Relaxed surfaces of Si4N4OH2 (Cmc21)

Miller indices refer to the conventional cell with roughly a = 19.1 Å, b = 5.5 Å, c = 4.8 Å. A slab's termination, or an adsorbate's site, needn't be the most stable one. Unless it was free, the lattice is the bulk crystal's, which may come from another functional.

A (100) slab (8 H, 16 N, 4 O and 16 Si atoms), relaxed in r2SCAN+D4:
44
Lattice="4.8583 0 0 0 5.5189 0 0 0 31.8381" pbc="T T F"
H 3.69 1.679 6.855
H 1.261 3.839 6.855
Si 3.496 1.932 8.3
Si 1.066 3.587 8.3
N 1.819 2.075 8.686
N 4.248 3.444 8.686
N 4.253 0.679 9.223
N 1.824 4.84 9.223
Si 1.065 0.827 9.602
Si 3.495 4.692 9.602
O 1.306 1.143 11.175
O 3.735 4.376 11.175
Si 1.069 0.827 12.748
Si 3.498 4.692 12.748
N 4.258 0.678 13.13
N 1.829 4.841 13.13
N 1.824 2.077 13.655
N 4.253 3.442 13.655
Si 3.499 1.935 14.045
Si 1.069 3.584 14.045
H 3.685 1.694 15.491
H 1.256 3.825 15.491
H 1.256 1.066 16.347
H 3.685 4.453 16.347
Si 1.069 0.825 17.793
Si 3.499 4.694 17.793
N 4.253 0.683 18.183
N 1.824 4.836 18.183
N 1.829 2.082 18.708
N 4.258 3.437 18.708
Si 3.498 1.933 19.09
Si 1.069 3.586 19.09
O 3.735 1.616 20.663
O 1.306 3.903 20.663
Si 3.495 1.932 22.236
Si 1.065 3.587 22.236
N 1.824 2.081 22.615
N 4.253 3.438 22.615
N 4.248 0.685 23.152
N 1.819 4.834 23.152
Si 1.066 0.827 23.538
Si 3.496 4.692 23.538
H 1.261 1.08 24.983
H 3.69 4.439 24.983
